Relaxed point defects in Zr3O (R32)

Each is one defect in a periodic cell, named by the atoms that it adds and removes. Nearby atoms may have rearranged, and its site needn't be the most stable one. Unless it was free, the lattice is the bulk crystal's, which may come from another functional.

One interstitial He atom (HeO12Zr36), relaxed in r2SCAN with the lattice free:
49
Lattice="-0.0001 9.8162 0.0013 -8.5045 4.9082 0.0009 -0.0003 -3.2707 10.4009" pbc="T T T"
Zr -0.968 1.671 0.025
Zr -3.792 3.244 0.022
Zr -6.574 4.912 0.029
Zr -0.915 4.91 0.02
Zr -3.796 6.571 0.017
Zr -6.652 8.129 0.008
Zr -0.959 8.143 0.03
Zr -3.718 9.806 0.005
Zr -6.638 11.512 0.008
O -5.673 3.283 1.315
O -0.007 3.263 1.314
O -2.825 8.179 1.313
Zr -1.864 3.243 2.641
Zr -4.766 4.904 2.64
Zr -7.545 6.582 2.636
Zr -1.876 6.581 2.642
Zr -4.656 8.06 2.635
Zr -7.698 9.818 2.637
He -5.671 9.817 2.584
Zr -1.931 9.813 2.632
Zr -4.655 11.572 2.637
Zr -7.534 13.058 2.636
O -2.82 1.636 3.935
O -5.677 6.533 3.934
O -0.006 6.559 3.934
Zr -0.963 1.594 5.229
Zr -3.722 3.273 5.239
Zr -6.641 4.948 5.231
Zr -0.975 4.961 5.241
Zr -3.81 6.495 5.238
Zr -6.564 8.17 5.246
Zr -0.897 8.186 5.231
Zr -3.797 9.863 5.247
Zr -6.649 11.413 5.248
O -8.502 4.911 6.533
O -2.838 4.91 6.54
O -5.669 9.813 6.533
Zr -1.868 -0.043 7.813
Zr -4.777 1.64 7.818
Zr -7.534 3.307 7.814
Zr -1.86 3.312 7.817
Zr -4.711 4.865 7.819
Zr -7.607 6.548 7.822
Zr -1.933 6.554 7.817
Zr -4.697 8.219 7.823
Zr -7.545 9.777 7.817
O -5.671 3.27 9.127
O -0.003 3.271 9.128
O -2.835 8.186 9.127

One interstitial N atom (NO16Zr48), relaxed in r2SCAN with the lattice free:
65
Lattice="-5.6524 -9.7902 0 -5.6524 9.7902 0 0 -26.1073 -10.3926" pbc="T T T"
Zr -3.791 -29.35 -10.384
Zr -9.39 -26.1 -10.384
Zr -3.775 -22.877 -10.384
O -5.652 -32.636 -9.1
O -8.473 -27.749 -9.109
O -2.821 -27.732 -9.109
O -5.662 -22.845 -9.109
Zr -4.69 -24.436 -7.797
Zr -7.516 -22.889 -7.801
Zr -4.756 -21.224 -7.786
Zr -7.522 -19.537 -7.786
Zr -1.856 -19.542 -7.801
Zr -10.336 -17.989 -7.797
Zr -4.678 -17.985 -7.786
Zr -7.584 -16.314 -7.801
Zr -1.93 -16.322 -7.797
Zr -4.692 -14.649 -7.79
Zr -7.512 -13.09 -7.79
Zr -4.752 -11.427 -7.79
O -5.652 -19.582 -6.501
O -8.475 -14.688 -6.503
O -2.826 -14.684 -6.503
O -5.655 -9.794 -6.503
Zr -3.792 -19.627 -5.198
Zr -6.543 -17.949 -5.198
Zr -9.447 -16.277 -5.201
Zr -3.788 -16.272 -5.198
Zr -6.617 -14.733 -5.202
Zr -0.965 -14.731 -5.201
Zr -9.37 -13.061 -5.198
Zr -3.716 -13.052 -5.202
Zr -6.622 -11.381 -5.202
Zr -0.968 -11.38 -5.198
Zr -3.798 -9.832 -5.198
Zr -6.544 -8.158 -5.201
O -5.638 -16.324 -3.892
O -8.49 -11.433 -3.892
O -2.828 -11.409 -3.892
O -5.652 -6.528 -3.9
Zr -4.758 -14.687 -2.607
Zr -7.512 -13.013 -2.607
Zr -4.686 -11.466 -2.607
Zr -7.57 -9.782 -2.626
Zr -4.678 -8.119 -2.61
Zr -7.517 -6.577 -2.61
Zr -1.875 -6.562 -2.626
Zr -4.762 -4.889 -2.61
Zr -7.511 -3.241 -2.626
Zr -4.716 -1.618 -2.596
Zr -7.52 -0.004 -2.596
Zr -4.72 1.618 -2.596
O -5.652 -3.258 -1.298
N -5.652 -0.002 -1.32
O -8.472 1.627 -1.298
O -2.832 1.626 -1.298
O -5.652 6.525 -1.294
Zr -6.62 -8.121 -0.005
Zr -3.788 -6.57 -0.005
Zr -6.548 -4.894 -0.005
Zr -9.435 -3.229 -0.001
Zr -0.965 -1.665 -0.001
Zr -6.594 -1.613 -0.019
Zr -3.786 -0.012 -0.019
Zr -6.576 1.62 -0.019
Zr -6.555 4.888 -0.001

One interstitial P atom (O16PZr48), relaxed in r2SCAN with the lattice free:
65
Lattice="-5.6815 -9.8407 0 -5.6815 9.8407 0 0 -26.2419 -10.4268" pbc="T T T"
Zr -6.591 -21.307 -10.421
Zr -3.82 -19.659 -10.421
Zr -6.632 -18.083 -10.421
Zr -6.649 -28.019 -10.327
Zr -3.66 -26.194 -10.327
Zr -6.735 -24.518 -10.327
O -5.681 -32.804 -9.128
O -5.68 -22.936 -9.112
O -8.499 -18.057 -9.112
O -2.864 -18.056 -9.112
Zr -4.708 -24.556 -7.822
Zr -7.555 -22.968 -7.799
Zr -4.782 -21.326 -7.801
Zr -1.899 -19.664 -7.799
Zr -7.553 -19.641 -7.801
Zr -10.388 -18.09 -7.822
Zr -4.708 -18.083 -7.801
Zr -7.589 -16.417 -7.799
Zr -1.948 -16.403 -7.822
Zr -4.693 -14.708 -7.829
Zr -7.548 -13.185 -7.829
Zr -4.802 -11.474 -7.829
O -5.681 -19.683 -6.512
O -8.511 -14.793 -6.527
O -2.819 -14.738 -6.527
O -5.713 -9.836 -6.527
Zr -6.561 -18.032 -5.212
Zr -3.796 -16.314 -5.245
Zr -6.638 -14.808 -5.233
Zr -9.387 -13.159 -5.245
Zr -3.743 -13.108 -5.233
Zr -6.663 -11.451 -5.233
Zr -0.989 -11.43 -5.212
Zr -9.492 -9.906 -5.212
Zr -3.859 -9.895 -5.245
Zr -6.601 -8.198 -5.204
Zr -3.804 -6.541 -5.204
Zr -6.638 -4.947 -5.204
O -5.657 -16.377 -3.929
O -8.511 -11.517 -3.929
O -2.875 -11.474 -3.929
O -5.681 -6.562 -3.921
Zr -2.025 -9.774 -2.721
Zr -10.291 -8.122 -2.721
Zr -4.727 -1.79 -2.721
Zr -4.771 -14.741 -2.617
Zr -7.538 -13.102 -2.617
Zr -4.734 -11.525 -2.617
Zr -7.601 -9.862 -2.632
Zr -4.721 -8.149 -2.617
Zr -7.535 -6.601 -2.617
Zr -1.863 -6.574 -2.632
Zr -4.787 -4.937 -2.617
Zr -7.579 -3.25 -2.632
O -8.499 -8.2 -1.303
O -2.854 -8.184 -1.303
O -5.69 -3.303 -1.303
P -5.681 -0.002 -1.318
O -5.681 6.559 -1.298
Zr -6.632 -8.16 -0.009
Zr -3.822 -6.587 -0.009
Zr -6.589 -4.939 -0.009
Zr -3.784 -3.253 0
Zr -9.446 -0.018 0
Zr -3.813 3.267 0

One interstitial B atom (BO16Zr48), relaxed in r2SCAN with the lattice free:
65
Lattice="-5.6636 -9.8097 0 -5.6636 9.8097 0 0 -26.1592 -10.4132" pbc="T T T"
Zr -3.796 -29.406 -10.395
Zr -6.608 -27.83 -10.405
Zr -9.407 -26.155 -10.395
Zr -3.746 -26.144 -10.405
Zr -6.636 -24.509 -10.405
Zr -3.786 -22.921 -10.395
O -5.664 -22.877 -9.111
O -8.483 -17.992 -9.111
O -2.843 -17.994 -9.111
O -5.663 -13.081 -9.11
Zr -4.705 -24.481 -7.8
Zr -7.533 -22.927 -7.808
Zr -4.769 -21.26 -7.799
Zr -7.53 -19.576 -7.799
Zr -1.865 -19.587 -7.808
Zr -10.351 -18.021 -7.8
Zr -4.691 -18.027 -7.799
Zr -1.934 -16.361 -7.8
Zr -7.592 -16.349 -7.808
Zr -4.699 -14.675 -7.807
Zr -7.525 -13.119 -7.807
Zr -4.765 -11.45 -7.807
O -5.663 -19.621 -6.513
O -8.494 -14.715 -6.516
O -2.833 -14.716 -6.516
O -5.663 -9.813 -6.516
Zr -6.643 -21.213 -5.224
Zr -3.794 -19.673 -5.224
Zr -6.552 -17.977 -5.224
Zr -9.462 -16.31 -5.21
Zr -3.797 -16.297 -5.211
Zr -6.63 -14.757 -5.219
Zr -0.968 -14.757 -5.21
Zr -9.381 -13.089 -5.211
Zr -3.728 -13.08 -5.219
Zr -6.631 -11.406 -5.219
Zr -3.811 -9.857 -5.211
Zr -6.56 -8.177 -5.21
O -5.657 -16.34 -3.915
O -8.489 -11.457 -3.915
O -2.844 -11.447 -3.915
O -5.663 -6.541 -3.921
Zr -4.777 -14.714 -2.613
Zr -7.52 -13.032 -2.613
Zr -4.692 -11.498 -2.613
Zr -7.579 -9.804 -2.64
Zr -1.92 -9.784 -2.63
Zr -10.343 -8.162 -2.63
Zr -4.698 -8.126 -2.619
Zr -7.518 -6.585 -2.619
Zr -1.879 -6.569 -2.64
Zr -4.774 -4.913 -2.619
Zr -7.531 -3.251 -2.64
Zr -4.727 -1.678 -2.63
O -8.484 -8.173 -1.3
O -2.84 -8.169 -1.3
O -5.665 -3.283 -1.3
B -5.663 -0.002 -1.31
O -5.663 6.538 -1.297
Zr -6.623 -8.131 -0.004
Zr -3.807 -6.578 -0.004
Zr -6.559 -4.915 -0.004
Zr -0.968 -1.678 0
Zr -6.559 4.903 0
Zr -3.799 6.58 0

One interstitial C atom (CO16Zr48), relaxed in r2SCAN with the lattice free:
65
Lattice="-5.6571 -9.7984 0 -5.6571 9.7984 0 0 -26.129 -10.4028" pbc="T T T"
Zr -3.795 -29.375 -10.386
Zr -9.397 -26.12 -10.386
Zr -3.777 -22.896 -10.386
O -5.657 -32.663 -9.105
O -8.488 -27.773 -9.11
O -2.818 -27.761 -9.11
O -5.664 -22.857 -9.11
Zr -4.697 -24.454 -7.799
Zr -7.523 -22.909 -7.807
Zr -4.762 -21.239 -7.792
Zr -7.525 -19.553 -7.792
Zr -1.857 -19.559 -7.807
Zr -10.342 -18.001 -7.799
Zr -4.683 -18.003 -7.792
Zr -7.59 -16.327 -7.807
Zr -1.931 -16.34 -7.799
Zr -4.696 -14.661 -7.798
Zr -7.518 -13.101 -7.798
Zr -4.756 -11.437 -7.798
O -5.657 -19.598 -6.506
O -8.484 -14.698 -6.509
O -2.83 -14.699 -6.509
O -5.656 -9.801 -6.509
Zr -6.631 -21.189 -5.211
Zr -3.792 -19.647 -5.211
Zr -6.547 -17.96 -5.211
Zr -9.454 -16.29 -5.205
Zr -3.792 -16.284 -5.202
Zr -6.623 -14.742 -5.21
Zr -0.966 -14.743 -5.205
Zr -9.376 -13.072 -5.202
Zr -3.722 -13.065 -5.21
Zr -6.625 -11.391 -5.21
Zr -3.802 -9.842 -5.202
Zr -6.55 -8.166 -5.205
O -5.647 -16.33 -3.903
O -8.488 -11.443 -3.903
O -2.835 -11.426 -3.903
O -5.657 -6.534 -3.909
Zr -4.769 -14.7 -2.61
Zr -7.516 -13.017 -2.61
Zr -4.685 -11.481 -2.61
Zr -7.572 -9.789 -2.635
Zr -1.877 -9.791 -2.605
Zr -10.368 -8.179 -2.605
Zr -4.685 -8.122 -2.614
Zr -7.518 -6.581 -2.614
Zr -1.88 -6.565 -2.635
Zr -4.767 -4.898 -2.614
Zr -7.518 -3.248 -2.635
Zr -4.726 -1.632 -2.605
O -5.657 -3.268 -1.299
C -5.657 -0.002 -1.32
O -8.485 1.632 -1.299
O -2.828 1.631 -1.299
O -5.657 6.531 -1.295
Zr -6.622 -8.126 -0.004
Zr -3.795 -6.574 -0.004
Zr -6.553 -4.902 -0.004
Zr -9.446 -3.226 -0.001
Zr -0.969 -1.671 -0.001
Zr -6.595 -1.625 -0.012
Zr -3.782 -0.002 -0.012
Zr -6.594 1.623 -0.012
Zr -6.554 4.893 -0.001

One interstitial H atom (HO16Zr48), relaxed in r2SCAN with the lattice free:
65
Lattice="-5.6552 -9.795 0 -5.6552 9.795 0 0 -26.12 -10.3848" pbc="T T T"
O -5.65 -32.657 -9.112
O -8.473 -27.755 -9.111
O -2.829 -27.757 -9.111
O -5.65 -22.868 -9.111
H -5.65 -19.597 -9.107
Zr -4.693 -24.451 -7.794
Zr -7.513 -22.904 -7.798
Zr -4.741 -21.241 -7.805
Zr -7.528 -19.562 -7.805
Zr -1.855 -19.556 -7.798
Zr -10.332 -17.999 -7.794
Zr -4.681 -17.988 -7.805
Zr -7.583 -16.33 -7.798
Zr -1.925 -16.341 -7.794
Zr -4.693 -14.66 -7.799
Zr -7.509 -13.099 -7.799
Zr -4.749 -11.44 -7.799
O -5.65 -19.597 -6.507
O -8.478 -14.696 -6.514
O -2.825 -14.701 -6.514
O -5.648 -9.803 -6.514
Zr -6.618 -21.187 -5.216
Zr -3.79 -19.64 -5.216
Zr -6.543 -17.964 -5.216
Zr -9.449 -16.285 -5.211
Zr -3.793 -16.282 -5.204
Zr -6.619 -14.743 -5.21
Zr -0.964 -14.747 -5.211
Zr -9.364 -13.068 -5.204
Zr -3.714 -13.067 -5.21
Zr -6.618 -11.39 -5.21
Zr -3.794 -9.85 -5.204
Zr -6.538 -8.168 -5.211
O -5.652 -16.332 -3.908
O -8.477 -11.433 -3.908
O -2.821 -11.435 -3.908
O -5.65 -6.537 -3.908
Zr -4.754 -14.697 -2.617
Zr -7.511 -13.028 -2.617
Zr -4.687 -11.475 -2.617
Zr -7.581 -9.792 -2.628
Zr -1.923 -9.797 -2.624
Zr -10.338 -8.134 -2.624
Zr -4.683 -8.133 -2.622
Zr -7.516 -6.577 -2.622
Zr -1.866 -6.581 -2.628
Zr -4.752 -4.901 -2.622
Zr -7.504 -3.237 -2.628
Zr -4.69 -1.679 -2.624
O -5.65 -13.067 -1.318
O -8.476 -8.171 -1.311
O -2.822 -8.167 -1.311
O -5.653 -3.273 -1.311
Zr -6.609 -8.14 -0.019
Zr -3.782 -6.565 -0.019
Zr -6.56 -4.905 -0.019
Zr -9.429 -3.243 -0.014
Zr -3.794 -3.238 -0.021
Zr -6.615 -1.67 -0.024
Zr -0.958 -1.661 -0.014
Zr -9.376 0.001 -0.021
Zr -3.727 -0.011 -0.024
Zr -6.608 1.66 -0.024
Zr -3.781 3.216 -0.021
Zr -6.563 4.884 -0.014

One interstitial F atom (FO16Zr48), relaxed in r2SCAN with the lattice free:
65
Lattice="-5.6592 -9.802 0 -5.6592 9.802 0 0 -26.1386 -10.399" pbc="T T T"
Zr -6.641 -27.845 -10.353
Zr -3.691 -26.138 -10.353
Zr -6.644 -24.437 -10.353
O -5.659 -32.675 -9.115
O -5.662 -22.862 -9.106
O -8.478 -17.974 -9.106
O -2.837 -17.98 -9.106
Zr -4.681 -24.469 -7.816
Zr -7.514 -22.89 -7.785
Zr -4.761 -21.244 -7.785
Zr -7.527 -19.564 -7.785
Zr -1.887 -19.571 -7.785
Zr -10.36 -18.02 -7.816
Zr -4.689 -18.008 -7.785
Zr -7.575 -16.356 -7.785
Zr -1.935 -16.327 -7.816
Zr -4.687 -14.659 -7.804
Zr -7.52 -13.119 -7.804
Zr -4.769 -11.435 -7.804
O -5.659 -19.606 -6.493
O -8.483 -14.724 -6.513
O -2.815 -14.69 -6.513
O -5.678 -9.799 -6.513
Zr -6.55 -17.977 -5.183
Zr -3.794 -16.28 -5.222
Zr -6.621 -14.752 -5.212
Zr -9.371 -13.081 -5.222
Zr -3.722 -13.063 -5.212
Zr -6.634 -11.397 -5.212
Zr -0.964 -11.389 -5.183
Zr -3.812 -9.851 -5.222
Zr -9.462 -9.846 -5.183
Zr -6.554 -8.169 -5.198
Zr -3.797 -6.495 -5.198
Zr -6.625 -4.944 -5.198
O -5.646 -16.33 -3.902
O -8.487 -11.452 -3.902
O -2.842 -11.431 -3.902
O -5.659 -6.536 -3.896
Zr -4.75 -14.686 -2.62
Zr -7.512 -13.05 -2.62
Zr -4.714 -11.476 -2.62
Zr -7.583 -9.815 -2.606
Zr -1.968 -9.805 -2.65
Zr -10.335 -8.098 -2.65
Zr -4.682 -8.132 -2.612
Zr -7.529 -6.584 -2.612
Zr -1.857 -6.564 -2.606
Zr -4.765 -4.893 -2.612
Zr -7.536 -3.23 -2.606
Zr -4.673 -1.705 -2.65
O -5.657 -3.254 -1.297
O 0 -3.269 -1.3
F -5.659 -0.002 -1.31
O -8.477 1.623 -1.297
O -2.843 1.626 -1.297
Zr -6.558 -4.897 -0.005
Zr -3.767 -3.235 -0.013
Zr -9.405 -0.023 -0.013
Zr -0.97 1.667 -0.005
Zr -9.448 3.225 -0.005
Zr -3.805 3.253 -0.013
Zr -6.571 4.911 -0.001
Zr -3.798 6.554 -0.001
Zr -6.608 8.134 -0.001

One interstitial Co atom (CoO16Zr48), relaxed in r2SCAN with the lattice free:
65
Lattice="-5.6862 -9.8489 0 -5.7103 9.8628 -0.0001 0.0322 -26.2823 -10.3458" pbc="T T T"
Zr -3.761 -29.579 -10.337
Zr -6.509 -28 -10.316
Zr -1.191 -24.358 -10.273
O -8.515 -18.07 -9.062
O -5.659 -32.806 -9.045
O -8.413 -27.983 -9.037
O -5.651 -22.982 -9.038
Zr -4.635 -24.581 -7.765
Zr -7.527 -23.052 -7.761
Zr -4.667 -18.098 -7.819
Zr -7.572 -16.408 -7.795
Zr -4.69 -14.789 -7.825
Zr -4.768 -21.35 -7.749
Zr -7.545 -19.681 -7.725
Zr -1.808 -19.654 -7.697
Zr -10.336 -18.113 -7.718
Zr -1.835 -16.447 -7.73
Zr -7.542 -13.101 -7.679
Zr -4.763 -11.509 -7.729
O -5.635 -19.7 -6.487
O -8.488 -14.779 -6.469
O -2.798 -14.789 -6.493
O -5.645 -9.849 -6.432
Zr -6.617 -21.308 -5.187
Zr -6.521 -18.05 -5.216
Zr -9.47 -16.379 -5.166
Zr -3.772 -16.373 -5.219
Zr -6.621 -14.825 -5.194
Zr -9.394 -13.139 -5.166
Zr -3.699 -13.145 -5.187
Zr -9.48 -9.9 -5.177
Zr -3.778 -9.901 -5.159
Zr -6.628 -4.96 -5.177
Zr -6.621 -11.426 -5.137
Zr -6.543 -8.208 -5.135
O -5.642 -16.416 -3.922
O -8.492 -11.484 -3.866
O -2.804 -11.495 -3.885
O -5.658 -6.572 -3.861
Zr -1.824 -9.836 -2.674
Zr -10.367 -8.147 -2.656
Zr -4.768 -14.762 -2.636
Zr -7.521 -13.129 -2.628
Zr -4.673 -11.516 -2.559
Zr -7.575 -6.567 -2.623
Zr -1.835 -6.634 -2.624
Zr -4.764 -4.95 -2.592
Zr -7.533 -3.21 -2.588
Zr -4.669 -1.71 -2.604
Zr -7.589 -9.845 -2.534
Zr -4.712 -8.21 -2.529
O -11.351 -3.301 -1.292
O -5.641 -3.29 -1.315
O -8.458 1.639 -1.308
O -2.904 1.666 -1.316
Zr -9.062 -0.116 -0.08
Zr -6.56 -4.874 -0.006
Zr -9.45 -3.317 -0.005
Zr -3.801 -0.013 -0.003
Co -11.235 0.228 -0.004
Zr -6.595 1.712 -0.002
Zr -9.515 3.209 -0.004
Zr -3.871 3.306 -0.038
Zr -6.612 4.897 -0.016
Zr -6.739 8.016 -0.004
